Relaxed surfaces of NdTe2 (P4/nmm)

Miller indices refer to the conventional cell with roughly a = 4.5 Å, c = 9.2 Å. A slab's termination, or an adsorbate's site, needn't be the most stable one. Unless it was free, the lattice is the bulk crystal's, which may come from another functional.

A (001) slab (4 Nd and 8 Te atoms), relaxed in r2SCAN+rVV10:
12
Lattice="4.493 0 0 0 4.493 0 0 0 31.3625" pbc="T T F"
Te 3.37 3.37 7.683
Nd 1.123 1.123 8.698
Te 3.37 1.123 11.128
Te 1.123 3.37 11.128
Nd 3.37 3.37 13.598
Te 1.123 1.123 14.495
Te 3.37 3.37 16.868
Nd 1.123 1.123 17.765
Te 3.37 1.123 20.235
Te 1.123 3.37 20.235
Nd 3.37 3.37 22.664
Te 1.123 1.123 23.679

A (111) slab (10 Nd and 20 Te atoms), relaxed in r2SCAN+rVV10:
30
Lattice="6.3541 0 0 3.177 9.6442 0 0 0 28.8914" pbc="T T F"
Te 3.177 2.707 8.061
Te 4.738 8.688 8.094
Te 7.97 8.688 8.094
Nd 6.354 1.847 8.161
Te 6.354 4.939 8.908
Nd 3.177 5.761 9.238
Nd 3.177 0.686 10.642
Te 6.354 1.552 11.183
Te 4.764 7.541 11.488
Te 7.944 7.541 11.488
Te 3.177 3.803 11.835
Nd 6.354 4.652 12.098
Nd 3.177 9.365 13.812
Te 3.177 0.554 14.029
Te 4.77 6.504 14.446
Te 7.938 6.504 14.446
Te 6.354 2.811 14.862
Nd 3.177 3.644 15.08
Nd 6.354 8.357 16.793
Te 3.177 9.206 17.057
Te 4.764 5.467 17.403
Te 7.944 5.467 17.403
Te 3.177 1.813 17.708
Nd 6.354 2.679 18.249
Nd 3.177 7.248 19.653
Te 6.354 8.07 19.983
Nd 3.177 1.517 20.731
Te 6.354 0.658 20.831
Te 1.616 4.321 20.797
Te 4.738 4.321 20.797

A (212) slab (12 Nd and 24 Te atoms), relaxed in r2SCAN+rVV10 with the first 14 atoms held:
36
Lattice="10.0467 0 0 2.0093 9.9533 0 0 0 26.5871" pbc="T T F"
Te 0.502 0.366 11.437
Te 9.544 7.746 11.474
Te 1.507 4.259 11.915
Nd 3.516 1.594 11.993
Te 4.521 4.665 12.834
Nd 2.512 7.33 12.756
Te 6.53 1.178 13.275
Te 5.526 8.558 13.312
Nd 9.544 2.405 13.831
Te 7.535 5.07 13.753
Nd 8.54 8.141 14.594
Te 10.549 5.476 14.672
Te 2.512 1.989 15.113
Te 11.554 9.369 15.151
Te 10.648 8.685 7.816
Te 9.372 2.806 8.242
Nd 1.369 0.021 8.619
Te 2.667 3.008 8.924
Nd 10.759 5.815 9.246
Te 6.468 9.467 9.545
Te 5.426 3.333 9.684
Te 3.555 6.964 9.709
Nd 7.431 0.735 10.039
Te 8.418 3.879 10.859
Nd 6.401 6.578 10.999
Nd 5.655 3.157 15.588
Te 3.638 5.856 15.729
Nd 4.625 9 16.548
Te 8.501 2.772 16.878
Te 6.63 6.403 16.903
Te 5.588 0.268 17.042
Nd 1.297 3.921 17.341
Te 9.389 6.727 17.663
Nd 10.687 9.714 17.968
Te 2.684 6.929 18.345
Te 1.408 1.05 18.771

A (113) slab (10 Nd and 20 Te atoms), relaxed in r2SCAN+rVV10:
30
Lattice="6.3541 0 0 3.177 13.1818 0 0 0 26.9749" pbc="T T F"
Te 6.354 2.654 7.913
Nd 3.177 3.457 8.731
Te 1.589 6.39 8.889
Te 4.765 6.39 8.889
Te 3.177 0.509 9.853
Nd 3.177 8.858 10.08
Te 6.354 9.636 10.35
Nd 6.354 1.215 10.583
Te 1.593 3.979 11.482
Te 4.761 3.979 11.482
Nd 6.354 6.823 11.909
Te 3.177 11.447 11.975
Nd 6.354 11.995 12.563
Te 3.177 7.411 12.762
Te 1.594 1.696 13.487
Te 4.76 1.696 13.487
Te 6.354 9.163 14.213
Nd 3.177 4.578 14.412
Te 6.354 5.126 15
Nd 3.177 9.751 15.066
Te 4.77 12.594 15.493
Te 7.938 12.594 15.493
Nd 6.354 2.177 16.392
Te 3.177 6.938 16.625
Nd 6.354 7.715 16.895
Te 3.177 2.883 17.122
Te 4.766 10.184 18.086
Te 7.942 10.184 18.086
Nd 6.354 13.117 18.244
Te 6.354 0.738 19.062

A (110) slab (20 Nd and 40 Te atoms), relaxed in r2SCAN+rVV10:
60
Lattice="6.3541 0 0 0 18.2118 0 0 0 31.4052" pbc="T T F"
Te 1.589 0 7.811
Te 4.766 0 7.811
Te 3.177 5.718 9.262
Te 0 12.494 9.262
Te 0 3.331 9.413
Te 3.177 14.88 9.413
Nd 3.177 2.516 9.494
Nd 0 15.696 9.494
Nd 0 6.433 9.67
Nd 3.177 11.779 9.67
Te 1.589 9.106 10.39
Te 4.766 9.106 10.39
Te 1.589 0 10.921
Te 4.766 0 10.921
Nd 3.177 6.821 12.408
Nd 0 11.391 12.408
Nd 0 2.591 12.518
Te 3.177 3.455 12.547
Te 0 14.757 12.547
Nd 3.177 15.62 12.518
Te 0 5.818 12.642
Te 3.177 12.394 12.642
Te 1.589 0 13.918
Te 4.766 0 13.918
Te 1.589 9.106 14.129
Te 4.766 9.106 14.129
Nd 3.177 2.426 15.65
Nd 0 15.785 15.65
Te 0 3.364 15.716
Te 3.177 5.742 15.689
Te 0 12.47 15.689
Te 3.177 14.848 15.716
Nd 0 6.679 15.756
Nd 3.177 11.532 15.756
Te 1.589 0 17.276
Te 4.766 0 17.276
Te 1.589 9.106 17.488
Te 4.766 9.106 17.488
Te 3.177 3.288 18.764
Te 0 14.924 18.764
Te 0 5.651 18.858
Nd 3.177 6.515 18.887
Nd 0 11.697 18.887
Te 3.177 12.561 18.858
Nd 0 2.285 18.997
Nd 3.177 15.927 18.997
Te 1.589 9.106 20.484
Te 4.766 9.106 20.484
Te 1.589 0 21.015
Te 4.766 0 21.015
Nd 3.177 2.673 21.735
Nd 0 15.539 21.735
Nd 0 6.59 21.912
Nd 3.177 11.622 21.912
Te 3.177 5.775 21.993
Te 0 12.437 21.993
Te 0 3.388 22.143
Te 3.177 14.823 22.143
Te 1.589 9.106 23.594
Te 4.766 9.106 23.594

A (211) slab (12 Nd and 24 Te atoms), relaxed in r2SCAN+rVV10 with the first 14 atoms held:
36
Lattice="10.0467 0 0 -4.0187 9.325 0 0 0 26.8223" pbc="T T F"
Te 3.516 5.346 11.214
Te 6.53 7.876 11.684
Te 8.54 2.057 11.94
Nd 6.53 4.685 12.388
Nd -0.502 8.97 12.472
Te 1.507 2.273 12.921
Te -0.502 5.779 13.176
Te 2.512 8.309 13.646
Te 4.521 2.49 13.902
Nd 9.544 0.078 14.434
Nd 2.512 5.118 14.351
Te 7.535 2.706 14.883
Te 5.526 6.212 15.138
Te -1.507 8.742 15.609
Te 4.596 7.108 7.718
Te 6.352 1.308 8.196
Te -0.584 1.62 8.572
Nd 4.75 4.161 8.678
Nd -2.692 8.154 8.807
Te 2.323 1.912 8.988
Te 7.606 5.01 9.355
Te 0.401 7.451 9.757
Nd 3.437 8.526 10.403
Nd 0.43 4.229 10.489
Te 5.394 1.837 10.848
Te 0.634 2.926 15.974
Nd 5.598 0.534 16.333
Nd -1.428 5.561 16.419
Te 1.608 6.636 17.065
Te 4.45 9.077 17.468
Te 3.705 2.851 17.835
Nd 4.701 5.933 18.016
Nd 1.278 0.601 18.145
Te 6.613 3.143 18.25
Te -0.324 3.454 18.627
Te -2.586 6.98 19.104
